Relaxed structures from a DFT study of Na on Zn's site at the inversion domain boundary of the type IDB* on (10-10) in ZnO (P63mc)

They can include metastable forms and reference structures, such as a clean host or a free molecule. Learned potentials proposed many of the starting structures, and made any amorphous part.

A guest at one site (NaO144Zn143, charge -1), relaxed in r2SCAN:
288
Lattice="9.7068 0 0 0 10.4233 0 0 0 33.7427" pbc="T T T"
O 0 3.206 0.849
O 3.234 3.206 0.849
O 6.471 3.208 0.831
Zn 3.237 5.184 0.881
Zn 6.471 5.184 0.876
Zn 9.704 5.184 0.88
O 0 8.417 0.862
O 3.235 8.417 0.863
O 6.471 8.416 0.858
Zn 0.001 10.394 0.881
Zn 3.234 10.394 0.881
Zn 6.471 10.393 0.876
O 1.617 0.604 1.794
O 4.854 0.599 1.791
O 8.088 0.599 1.791
Zn 1.617 2.583 1.802
Zn 4.86 2.578 1.785
Zn 8.081 2.578 1.785
O 1.617 5.814 1.789
O 4.855 5.818 1.791
O 8.086 5.818 1.791
Zn 1.617 7.79 1.814
Zn 4.854 7.794 1.813
Zn 8.087 7.793 1.812
O 1.617 3.209 3.649
O 4.874 3.214 3.621
O 8.067 3.214 3.62
Zn 1.618 5.186 3.682
Zn 4.852 5.185 3.682
Zn 8.09 5.185 3.681
O 1.618 8.442 3.658
O 4.861 8.436 3.661
O 8.081 8.436 3.661
Zn 1.618 10.421 3.689
Zn 4.855 10.416 3.685
Zn 8.087 10.416 3.685
O 3.238 0.609 4.605
O 6.471 0.622 4.602
O 9.704 0.609 4.605
Zn 3.253 2.595 4.594
Zn 6.471 2.607 4.613
Zn 9.689 2.595 4.594
O 0 5.845 4.57
O 3.235 5.845 4.57
O 6.471 5.821 4.602
Zn -0.001 7.81 4.597
Zn 3.236 7.81 4.597
Zn 6.471 7.795 4.609
O 3.398 3.295 6.363
O 9.545 3.295 6.363
Zn 6.472 0.008 6.487
O 6.471 3.215 6.477
Zn 3.247 5.211 6.468
Zn 6.471 5.183 6.491
Zn 9.696 5.211 6.468
O 3.25 8.419 6.458
O 6.472 8.45 6.465
O 9.693 8.419 6.458
Zn 0.011 10.42 6.503
Zn 3.225 10.419 6.503
O 4.856 0.585 7.409
O 8.087 0.585 7.409
Zn 4.846 2.624 7.391
Zn 8.096 2.624 7.39
Na 1.618 2.682 7.419
O 1.618 5.817 7.38
O 4.866 5.83 7.398
O 8.076 5.83 7.397
Zn 4.859 7.843 7.386
Zn 8.084 7.843 7.386
Zn 1.618 7.879 7.393
O 1.618 0.375 7.469
Zn 1.619 5.814 9.344
Zn 1.619 0.632 9.377
Zn 4.845 0.622 9.37
Zn 8.1 0.622 9.369
O 4.857 2.65 9.373
O 8.089 2.65 9.373
Zn 4.855 5.834 9.355
Zn 8.09 5.834 9.355
O 1.619 7.839 9.37
O 4.858 7.867 9.364
O 8.088 7.867 9.363
O 1.619 2.577 9.597
O 3.253 0.004 10.312
O 6.473 0.031 10.291
O 9.692 0.004 10.312
Zn 3.246 3.244 10.308
Zn 9.699 3.244 10.308
Zn 6.473 3.254 10.268
O 3.243 5.235 10.284
O 6.473 5.237 10.286
O 9.702 5.235 10.284
Zn 0.005 8.461 10.263
Zn 3.233 8.461 10.263
Zn 6.473 8.477 10.263
Zn 3.238 0.67 12.15
Zn 6.473 0.666 12.149
Zn 0.001 5.87 12.142
Zn 3.237 5.869 12.142
Zn 6.472 5.881 12.14
Zn 0 0.67 12.15
O 3.262 2.638 12.217
O 6.473 2.642 12.164
O 9.682 2.638 12.217
O 0.001 7.843 12.16
O 3.237 7.843 12.159
O 6.472 7.855 12.154
O 1.619 0.033 13.093
O 4.859 0.034 13.097
O 8.086 0.034 13.098
Zn 1.619 3.259 13.074
Zn 4.872 3.277 13.101
Zn 8.073 3.277 13.101
O 1.619 5.243 13.086
O 4.859 5.255 13.091
O 8.086 5.255 13.092
Zn 1.619 8.48 13.067
Zn 4.853 8.482 13.069
Zn 8.092 8.482 13.069
Zn 1.619 0.671 14.943
Zn 4.856 0.67 14.947
Zn 8.088 0.67 14.948
Zn 1.619 5.879 14.938
Zn 4.855 5.885 14.945
Zn 8.089 5.885 14.946
O 1.619 2.647 14.97
O 4.862 2.647 14.981
O 8.082 2.647 14.982
O 1.619 7.856 14.954
O 4.855 7.861 14.956
O 8.089 7.861 14.956
O 0.001 0.043 15.892
O 3.236 0.043 15.891
O 6.472 0.043 15.897
Zn 0.002 3.277 15.88
Zn 3.236 3.277 15.88
Zn 6.472 3.282 15.899
O 0.001 5.256 15.888
O 3.236 5.256 15.888
O 6.472 5.26 15.894
Zn 0.002 8.489 15.872
Zn 3.235 8.489 15.872
Zn 6.472 8.49 15.875
Zn 0.001 0.674 17.747
Zn 3.236 0.674 17.747
Zn 0.001 5.886 17.745
Zn 3.236 5.886 17.744
Zn 6.472 0.674 17.752
O 0 2.652 17.761
O 3.236 2.652 17.761
O 6.472 2.651 17.773
Zn 6.472 5.888 17.751
O 0.001 7.863 17.753
O 3.236 7.863 17.753
O 6.472 7.865 17.756
O 1.618 0.046 18.689
O 4.852 0.046 18.691
O 8.091 0.047 18.691
Zn 1.618 3.281 18.679
Zn 4.851 3.282 18.683
Zn 8.092 3.282 18.683
O 1.618 5.259 18.688
O 4.853 5.26 18.689
O 8.091 5.26 18.69
Zn 1.618 8.493 18.674
Zn 4.853 8.493 18.675
Zn 8.091 8.493 18.675
O 1.618 7.863 20.55
Zn 1.618 0.672 20.551
Zn 4.853 0.673 20.553
Zn 8.09 0.673 20.553
O 1.618 2.651 20.554
O 4.853 2.651 20.557
O 8.09 2.651 20.557
Zn 1.618 5.885 20.55
Zn 4.853 5.885 20.552
Zn 8.09 5.885 20.552
O 4.853 7.863 20.551
O 8.089 7.863 20.551
O 0.001 0.045 21.487
O 3.235 0.045 21.487
O 6.471 0.045 21.487
Zn 0.001 3.283 21.474
Zn 3.235 3.283 21.474
Zn 6.471 3.282 21.473
O 0.001 5.257 21.486
O 3.235 5.257 21.486
O 6.471 5.257 21.486
Zn 0.001 8.494 21.471
Zn 3.235 8.494 21.471
Zn 6.471 8.494 21.471
O 0 2.639 23.344
O 3.235 2.639 23.344
O 6.471 2.639 23.344
O 0 7.851 23.342
O 3.235 7.851 23.342
O 6.471 7.851 23.342
Zn 0 0.658 23.363
Zn 3.235 0.658 23.363
Zn 6.471 0.659 23.363
Zn 0 5.871 23.362
Zn 3.235 5.871 23.362
Zn 6.471 5.871 23.362
O 1.618 0.053 24.273
O 4.853 0.053 24.273
O 8.089 0.053 24.273
Zn 1.618 3.236 24.253
Zn 4.853 3.236 24.253
Zn 8.089 3.236 24.253
O 1.618 5.266 24.272
O 4.853 5.266 24.272
O 8.089 5.266 24.272
Zn 1.618 8.447 24.253
Zn 4.853 8.447 24.254
Zn 8.089 8.447 24.254
Zn 1.617 0.002 26.242
Zn 4.853 0.002 26.242
Zn 8.088 0.002 26.242
O 1.617 3.186 26.218
O 4.853 3.186 26.219
O 8.088 3.185 26.219
Zn 1.617 5.214 26.242
Zn 4.853 5.214 26.242
Zn 8.088 5.214 26.242
O 1.617 8.396 26.22
O 4.853 8.396 26.22
O 8.088 8.396 26.22
O -0.001 0.6 27.149
O 3.235 0.6 27.149
O 6.471 0.6 27.149
Zn 0 2.58 27.13
Zn 3.235 2.58 27.13
Zn 6.471 2.58 27.131
O -0.001 5.812 27.149
O 3.235 5.812 27.149
O 6.471 5.812 27.149
Zn -0.001 7.792 27.134
Zn 3.235 7.792 27.134
Zn 6.47 7.792 27.134
O 0 3.197 29.001
O 3.234 3.197 29.001
O 6.47 3.197 29.003
Zn 0 5.172 29.024
Zn 3.234 5.172 29.024
Zn 6.47 5.172 29.025
O 0 8.408 29.006
O 3.234 8.408 29.006
O 6.47 8.408 29.007
Zn 0 10.382 29.024
Zn 3.234 10.382 29.024
Zn 6.47 10.382 29.025
O 1.617 0.591 29.941
O 4.852 0.591 29.94
O 8.089 0.591 29.94
Zn 1.617 2.57 29.94
Zn 4.851 2.57 29.937
Zn 8.089 2.57 29.937
O 1.617 5.804 29.941
O 4.852 5.804 29.939
O 8.089 5.804 29.939
Zn 1.617 7.782 29.946
Zn 4.852 7.782 29.945
Zn 8.089 7.782 29.945
O 1.617 3.199 31.797
O 4.849 3.199 31.794
O 8.091 3.199 31.793
Zn 1.617 5.177 31.822
Zn 4.852 5.176 31.819
Zn 8.089 5.176 31.819
O 1.617 8.41 31.805
O 4.852 8.41 31.804
O 8.089 8.41 31.804
Zn 1.617 10.387 31.821
Zn 4.851 10.387 31.819
Zn 8.09 10.387 31.819
O -0.001 0.594 32.738
O 3.235 0.594 32.738
O 6.47 0.593 32.734
Zn 0 2.572 32.742
Zn 3.234 2.572 32.742
Zn 6.47 2.571 32.729
O 3.235 5.807 32.737
O 6.47 5.808 32.733
O 9.706 5.807 32.737
Zn 6.47 7.784 32.749
Zn -0.001 7.784 32.752
Zn 3.235 7.784 32.753

A guest at one site (NaO144Zn143, charge -1), relaxed in r2SCAN:
288
Lattice="9.7068 0 0 0 10.4233 0 0 0 33.7427" pbc="T T T"
O 0 3.198 0.866
O 3.238 3.198 0.858
O 6.468 3.198 0.858
Zn 0 5.174 0.884
Zn 3.236 5.173 0.879
Zn 6.47 5.173 0.879
O 0 8.415 0.856
O 3.243 8.403 0.852
O 6.464 8.403 0.852
Zn 0 10.397 0.877
Zn 3.251 10.381 0.853
Zn 6.456 10.381 0.853
O 1.641 0.594 1.743
O 8.066 0.594 1.743
O 4.853 0.593 1.787
Zn 1.62 2.565 1.816
Zn 4.853 2.571 1.812
Zn 8.087 2.565 1.816
O 1.621 5.812 1.788
O 4.853 5.8 1.801
O 8.086 5.812 1.788
Zn 1.619 7.79 1.801
Zn 4.853 7.777 1.811
Zn 8.088 7.79 1.801
Zn 1.618 10.403 3.646
Zn 8.089 10.403 3.646
O 1.64 3.223 3.656
O 4.853 3.198 3.667
O 8.067 3.223 3.656
Zn 1.627 5.19 3.676
Zn 4.853 5.175 3.687
Zn 8.08 5.19 3.676
O 1.622 8.414 3.653
O 4.853 8.414 3.662
O 8.085 8.414 3.653
Zn 4.853 10.393 3.674
O 0 0.679 4.375
O 3.238 0.588 4.591
O 6.469 0.588 4.591
Zn 0 2.59 4.593
Zn 3.232 2.564 4.611
Zn 6.475 2.564 4.611
O 0 5.785 4.583
O 3.241 5.819 4.604
O 6.465 5.819 4.604
Zn 0 7.777 4.598
Zn 3.231 7.795 4.604
Zn 6.476 7.795 4.604
O 0 3.218 6.467
O 3.249 3.221 6.464
O 6.458 3.221 6.464
Zn 0 5.211 6.487
Zn 3.243 5.19 6.487
Zn 6.464 5.19 6.487
O 0 8.221 6.466
O 3.236 8.412 6.471
O 6.47 8.412 6.471
Na 0 10.409 6.452
Zn 3.23 10.402 6.491
Zn 6.477 10.402 6.491
O 4.853 0.569 7.402
Zn 1.621 2.603 7.39
Zn 4.853 2.584 7.377
Zn 8.086 2.603 7.39
O 1.633 5.755 7.42
O 4.853 5.808 7.406
O 8.074 5.755 7.42
Zn 1.615 7.805 7.385
Zn 4.853 7.835 7.386
Zn 8.092 7.805 7.385
O 1.762 0.648 7.49
O 7.944 0.648 7.49
Zn 1.632 0.648 9.389
Zn 4.853 0.612 9.355
Zn 8.075 0.648 9.389
O 4.854 2.65 9.36
O 1.613 2.7 9.391
O 8.094 2.7 9.391
Zn 1.622 5.821 9.371
Zn 4.854 5.846 9.364
Zn 8.085 5.821 9.371
O 1.624 7.855 9.368
O 4.854 7.876 9.364
O 8.084 7.855 9.368
Zn 0 8.482 10.245
O 0 0.04 10.304
O 3.251 0.032 10.326
O 6.456 0.032 10.326
Zn 0 3.279 10.282
Zn 3.245 3.263 10.265
Zn 6.463 3.263 10.265
O 3.247 5.248 10.302
O 6.46 5.248 10.302
O 0 5.263 10.309
Zn 3.232 8.481 10.263
Zn 6.475 8.481 10.263
Zn 0 0.68 12.153
Zn 3.242 0.683 12.166
Zn 6.465 0.683 12.166
O 0 2.654 12.177
O 3.24 2.658 12.167
O 6.467 2.658 12.167
Zn 0 5.904 12.157
Zn 3.237 5.892 12.152
Zn 6.47 5.892 12.152
O 0 7.877 12.153
O 3.237 7.865 12.161
O 6.47 7.865 12.161
O 4.854 0.05 13.115
O 1.618 0.054 13.1
O 8.089 0.053 13.1
Zn 1.62 3.286 13.076
Zn 4.854 3.288 13.082
Zn 8.087 3.286 13.076
O 1.618 5.265 13.095
O 4.854 5.265 13.099
O 8.089 5.265 13.095
Zn 1.618 8.5 13.069
Zn 4.854 8.497 13.074
Zn 8.089 8.5 13.069
Zn 1.618 5.897 14.948
Zn 8.089 5.897 14.948
Zn 1.618 0.686 14.951
Zn 4.854 0.686 14.962
Zn 8.09 0.686 14.951
O 1.619 2.663 14.963
O 4.854 2.663 14.967
O 8.088 2.663 14.962
Zn 4.854 5.897 14.951
O 1.618 7.874 14.955
O 4.854 7.874 14.96
O 8.089 7.874 14.955
O 0 0.057 15.895
O 3.233 0.057 15.899
O 6.474 0.057 15.899
Zn 0 3.292 15.877
Zn 3.235 3.292 15.882
Zn 6.472 3.292 15.882
O 0 5.27 15.892
O 3.235 5.27 15.894
O 6.472 5.27 15.894
Zn 0 8.503 15.874
Zn 3.235 8.503 15.876
Zn 6.473 8.503 15.876
Zn 0 5.897 17.749
Zn 0 0.685 17.752
Zn 3.235 0.685 17.755
Zn 6.472 0.685 17.755
O 0 2.663 17.756
O 3.236 2.663 17.759
O 6.472 2.663 17.759
Zn 3.235 5.897 17.752
Zn 6.472 5.897 17.752
O 0 7.874 17.753
O 3.235 7.874 17.755
O 6.472 7.874 17.755
O 1.617 0.056 18.692
O 4.854 0.056 18.692
O 8.09 0.056 18.692
Zn 1.617 3.291 18.68
Zn 4.854 3.291 18.68
Zn 8.09 3.291 18.68
O 1.617 5.268 18.69
O 4.854 5.268 18.69
O 8.09 5.268 18.69
Zn 1.617 8.502 18.677
Zn 4.854 8.502 18.677
Zn 8.09 8.502 18.677
Zn 1.618 0.679 20.556
Zn 4.854 0.679 20.556
Zn 8.089 0.679 20.556
O 1.618 2.657 20.552
O 4.854 2.657 20.553
O 8.089 2.657 20.552
Zn 1.618 5.89 20.555
Zn 4.854 5.89 20.555
Zn 8.089 5.89 20.555
O 1.618 7.868 20.55
O 4.854 7.868 20.55
O 8.089 7.868 20.55
O 0 0.048 21.487
O 3.236 0.049 21.486
O 6.471 0.049 21.486
Zn 0 3.286 21.474
Zn 3.236 3.286 21.474
Zn 6.472 3.286 21.474
O 0 5.261 21.487
O 3.236 5.261 21.487
O 6.471 5.261 21.487
Zn 0 8.498 21.472
Zn 3.236 8.498 21.472
Zn 6.471 8.498 21.472
O 0 2.64 23.342
O 3.236 2.64 23.343
O 6.471 2.64 23.343
O 0 7.85 23.34
O 3.236 7.851 23.34
O 6.471 7.851 23.34
Zn 0 0.659 23.364
Zn 3.236 0.659 23.365
Zn 6.471 0.659 23.365
Zn 0 5.87 23.365
Zn 3.236 5.87 23.365
Zn 6.471 5.87 23.365
O 1.618 0.051 24.271
O 4.853 0.051 24.271
O 8.089 0.051 24.271
Zn 1.618 3.234 24.255
Zn 4.853 3.234 24.255
Zn 8.089 3.234 24.255
O 1.618 5.264 24.274
O 4.854 5.264 24.274
O 8.089 5.264 24.274
Zn 1.618 8.446 24.252
Zn 4.853 8.446 24.253
Zn 8.089 8.446 24.252
O 1.617 3.181 26.22
O 4.853 3.181 26.22
O 8.09 3.181 26.22
Zn 1.617 5.209 26.244
Zn 4.853 5.209 26.245
Zn 8.09 5.209 26.244
O 1.617 8.392 26.217
O 4.853 8.392 26.217
O 8.09 8.392 26.217
Zn 1.617 10.421 26.241
Zn 4.853 10.421 26.241
Zn 8.09 10.421 26.241
O 0 0.596 27.147
O 3.235 0.596 27.144
O 6.472 0.596 27.144
Zn 0 2.576 27.136
Zn 3.235 2.576 27.134
Zn 6.472 2.576 27.134
O 3.235 5.807 27.15
O 6.472 5.807 27.149
Zn 0 7.787 27.133
Zn 3.235 7.787 27.131
Zn 6.472 7.787 27.131
O 0 5.807 27.151
O 0 3.191 29.007
O 3.234 3.191 29.005
O 6.473 3.191 29.005
Zn 0 5.165 29.027
Zn 3.234 5.165 29.026
Zn 6.473 5.165 29.026
O 0 8.402 29.004
O 3.234 8.402 29.002
O 6.472 8.402 29.002
Zn 0 10.377 29.023
Zn 3.233 10.376 29.019
Zn 6.474 10.376 29.019
O 1.618 0.586 29.935
O 4.853 0.587 29.924
O 8.089 0.586 29.935
Zn 1.617 2.564 29.948
Zn 4.853 2.564 29.943
Zn 8.089 2.564 29.948
O 1.618 5.797 29.942
O 4.853 5.796 29.938
O 8.089 5.797 29.942
Zn 1.617 7.775 29.944
Zn 4.853 7.773 29.938
Zn 8.089 7.775 29.944
O 1.617 3.192 31.805
O 4.853 3.191 31.8
O 8.09 3.192 31.805
Zn 1.616 5.168 31.823
Zn 4.853 5.167 31.818
Zn 8.09 5.168 31.823
O 1.618 8.403 31.801
O 4.853 8.4 31.795
O 8.089 8.403 31.801
Zn 1.617 10.381 31.816
Zn 4.853 10.377 31.799
Zn 8.09 10.381 31.816
O 0 0.589 32.726
O 3.242 0.588 32.715
O 6.465 0.588 32.715
O 0 5.8 32.74
O 3.237 5.797 32.736
O 6.47 5.797 32.736
Zn 0 7.778 32.749
Zn 3.237 7.774 32.743
Zn 6.47 7.774 32.743
Zn 0 2.566 32.757
Zn 3.236 2.565 32.75
Zn 6.47 2.565 32.75

A guest at one site (NaO144Zn143, charge -1), relaxed in r2SCAN:
288
Lattice="9.7068 0 0 0 10.4233 0 0 0 33.7427" pbc="T T T"
O 0 3.216 0.848
O 3.255 3.221 0.822
O 6.451 3.221 0.822
Zn 0 0.006 0.883
Zn 0 5.192 0.883
Zn 3.233 5.192 0.883
Zn 6.474 5.192 0.883
O 0 8.449 0.857
O 3.243 8.442 0.857
O 6.463 8.442 0.857
Zn 3.239 10.421 0.875
Zn 6.467 10.421 0.875
O 1.625 0.62 1.792
O 4.853 0.63 1.797
O 8.082 0.62 1.792
Zn 1.633 2.609 1.803
Zn 4.853 2.616 1.815
Zn 8.073 2.609 1.803
O 4.853 5.831 1.802
O 1.617 5.851 1.776
O 8.09 5.851 1.776
Zn 1.619 7.819 1.8
Zn 4.853 7.807 1.813
Zn 8.088 7.819 1.8
O 1.771 3.305 3.574
O 7.935 3.305 3.574
Zn 4.853 0.01 3.676
O 4.853 3.223 3.675
Zn 1.622 5.221 3.672
Zn 4.853 5.191 3.683
Zn 8.084 5.221 3.672
O 1.635 8.416 3.661
O 8.071 8.416 3.661
O 4.853 8.453 3.667
Zn 1.614 10.414 3.677
Zn 8.093 10.414 3.677
O 0 0.422 4.615
O 3.238 0.617 4.611
O 6.468 0.617 4.612
Na 0 2.622 4.637
Zn 3.226 2.601 4.596
Zn 6.48 2.601 4.596
O 0 5.849 4.612
O 3.25 5.85 4.618
O 6.456 5.85 4.618
Zn 0 7.841 4.605
Zn 3.243 7.814 4.606
Zn 6.464 7.814 4.606
Zn 3.231 0.006 6.482
Zn 6.475 0.006 6.482
O 3.235 3.213 6.493
O 6.471 3.213 6.493
Zn 0 5.219 6.493
Zn 3.232 5.194 6.474
Zn 6.474 5.194 6.474
O 0 8.414 6.504
O 3.243 8.447 6.483
O 6.463 8.447 6.483
Zn 0 10.411 6.487
O 0 3.306 6.721
O 1.62 0.583 7.424
O 4.853 0.59 7.411
O 8.086 0.583 7.424
Zn 1.62 2.625 7.426
Zn 4.853 2.617 7.388
Zn 8.086 2.625 7.426
O 1.639 5.829 7.405
O 4.853 5.795 7.403
O 8.067 5.829 7.405
Zn 1.627 7.84 7.389
Zn 4.853 7.822 7.38
Zn 8.079 7.84 7.389
Zn 1.62 0.605 9.376
Zn 4.853 0.619 9.366
Zn 8.085 0.605 9.376
O 1.636 2.623 9.42
O 4.853 2.648 9.374
O 8.07 2.623 9.42
Zn 1.619 5.828 9.354
Zn 4.853 5.823 9.357
Zn 8.087 5.827 9.354
O 1.621 7.861 9.375
O 4.853 7.854 9.363
O 8.085 7.861 9.375
O -0.001 0.012 10.301
O 3.244 0.014 10.301
O 6.462 0.014 10.301
Zn -0.001 3.247 10.254
Zn 3.245 3.254 10.285
Zn 6.461 3.254 10.285
O -0.001 5.232 10.283
O 3.236 5.235 10.293
O 6.469 5.235 10.293
Zn -0.001 8.458 10.265
Zn 3.24 8.46 10.266
Zn 6.466 8.46 10.266
Zn -0.001 0.669 12.149
Zn -0.001 5.869 12.14
Zn 3.235 5.876 12.148
Zn 6.47 5.876 12.148
Zn 3.237 0.663 12.153
Zn 6.469 0.663 12.153
O -0.001 2.641 12.163
O 3.241 2.637 12.176
O 6.464 2.637 12.176
O -0.001 7.844 12.159
O 3.236 7.849 12.161
O 6.469 7.849 12.161
O 1.617 0.034 13.09
O 4.853 0.033 13.096
O 8.089 0.034 13.09
Zn 1.616 3.267 13.074
Zn 4.853 3.271 13.09
Zn 8.09 3.267 13.074
O 1.617 5.246 13.086
O 4.853 5.249 13.091
O 8.089 5.246 13.086
Zn 1.616 8.479 13.071
Zn 4.853 8.48 13.076
Zn 8.089 8.479 13.071
Zn 1.617 0.668 14.945
Zn 8.088 0.668 14.945
Zn 1.616 5.879 14.942
Zn 4.853 5.881 14.948
Zn 8.089 5.879 14.942
Zn 4.853 0.668 14.95
O 1.617 2.645 14.957
O 4.853 2.644 14.968
O 8.089 2.645 14.957
O 1.617 7.857 14.953
O 4.853 7.857 14.958
O 8.088 7.857 14.953
O -0.001 0.04 15.887
O 3.234 0.04 15.889
O 6.472 0.04 15.889
Zn -0.001 3.275 15.877
Zn 3.232 3.275 15.88
Zn 6.473 3.275 15.88
O -0.001 5.253 15.886
O 3.234 5.253 15.887
O 6.472 5.253 15.887
Zn -0.001 8.486 15.874
Zn 3.234 8.486 15.876
Zn 6.472 8.486 15.876
Zn -0.001 0.669 17.747
Zn 3.234 0.669 17.749
Zn 6.471 0.669 17.749
Zn -0.001 5.881 17.746
Zn 3.234 5.881 17.748
Zn 6.471 5.881 17.748
O -0.001 7.859 17.75
O -0.001 2.647 17.752
O 3.234 2.647 17.755
O 6.471 2.647 17.754
O 3.235 7.859 17.751
O 6.471 7.859 17.751
O 1.617 0.041 18.685
O 4.853 0.041 18.685
O 8.089 0.041 18.685
Zn 1.616 3.276 18.678
Zn 4.853 3.276 18.677
Zn 8.089 3.276 18.678
O 1.617 5.253 18.684
O 4.853 5.253 18.684
O 8.089 5.253 18.684
Zn 1.617 8.487 18.676
Zn 4.853 8.487 18.676
Zn 8.089 8.487 18.676
O 1.617 2.643 20.547
O 4.853 2.644 20.547
O 8.089 2.643 20.547
O 1.617 7.855 20.547
O 4.853 7.855 20.547
O 8.088 7.855 20.547
Zn 1.617 0.665 20.552
Zn 4.853 0.665 20.552
Zn 8.088 0.665 20.552
Zn 1.617 5.877 20.552
Zn 4.853 5.877 20.551
Zn 8.088 5.877 20.551
O -0.001 0.036 21.481
O 3.235 0.036 21.481
O 6.471 0.036 21.481
Zn -0.001 3.274 21.471
Zn 3.235 3.274 21.471
Zn 6.471 3.274 21.471
O -0.001 5.248 21.481
O 3.235 5.248 21.48
O 6.471 5.248 21.48
Zn -0.001 8.485 21.472
Zn 3.235 8.485 21.472
Zn 6.471 8.485 21.472
O 0 2.628 23.336
O 3.235 2.628 23.337
O 6.471 2.628 23.337
O -0.001 7.841 23.338
O 3.235 7.841 23.338
O 6.471 7.841 23.338
Zn -0.001 0.648 23.363
Zn 3.235 0.648 23.363
Zn 6.471 0.648 23.363
Zn -0.001 5.86 23.362
Zn 3.235 5.86 23.362
Zn 6.471 5.86 23.362
O 1.617 0.041 24.267
O 4.853 0.041 24.267
O 8.089 0.041 24.267
Zn 1.617 3.225 24.251
Zn 4.853 3.225 24.251
Zn 8.089 3.225 24.251
O 1.617 5.255 24.267
O 4.853 5.254 24.267
O 8.089 5.255 24.267
Zn 1.617 8.435 24.254
Zn 4.853 8.435 24.254
Zn 8.089 8.435 24.254
O 1.616 3.176 26.212
O 4.853 3.175 26.212
O 8.09 3.176 26.212
Zn 1.617 5.204 26.242
Zn 4.853 5.204 26.242
Zn 8.089 5.204 26.242
O 1.617 8.387 26.216
O 4.853 8.387 26.216
O 8.089 8.387 26.216
Zn 1.617 10.415 26.241
Zn 4.853 10.415 26.241
Zn 8.089 10.415 26.241
O 0 0.593 27.143
O 3.235 0.592 27.141
O 6.471 0.592 27.142
Zn 0 2.573 27.131
Zn 3.234 2.572 27.128
Zn 6.472 2.572 27.128
O 0 5.805 27.144
O 3.235 5.805 27.143
O 6.471 5.805 27.143
Zn 0 7.784 27.137
Zn 3.235 7.784 27.135
Zn 6.471 7.784 27.135
O 0 3.197 28.996
O 3.232 3.196 28.992
O 6.474 3.196 28.992
Zn 0 5.171 29.027
Zn 3.235 5.17 29.025
Zn 6.472 5.17 29.025
O 0 8.407 29.003
O 3.234 8.407 29.002
O 6.472 8.407 29.002
Zn 0 10.381 29.025
Zn 3.233 10.381 29.023
Zn 6.473 10.381 29.023
O 1.617 0.593 29.935
O 4.853 0.592 29.929
O 8.089 0.593 29.935
Zn 1.617 2.572 29.94
Zn 4.853 2.571 29.927
Zn 8.09 2.572 29.94
O 1.618 5.806 29.937
O 4.853 5.806 29.933
O 8.088 5.806 29.937
Zn 1.617 7.783 29.949
Zn 4.853 7.783 29.945
Zn 8.089 7.783 29.949
O 1.617 3.208 31.79
O 4.853 3.21 31.773
O 8.09 3.208 31.79
Zn 1.619 5.185 31.825
Zn 4.853 5.185 31.821
Zn 8.087 5.185 31.825
O 1.617 8.418 31.803
O 4.853 8.417 31.797
O 8.089 8.418 31.803
Zn 1.616 10.396 31.821
Zn 4.853 10.393 31.813
Zn 8.09 10.396 31.821
O 0 0.608 32.732
O 3.237 0.604 32.727
O 6.469 0.604 32.727
Zn 0 2.587 32.745
Zn 3.241 2.583 32.729
Zn 6.465 2.583 32.729
O 0 5.819 32.734
O 3.238 5.821 32.735
O 6.469 5.821 32.735
Zn 0 7.795 32.756
Zn 3.237 7.796 32.753
Zn 6.469 7.796 32.753
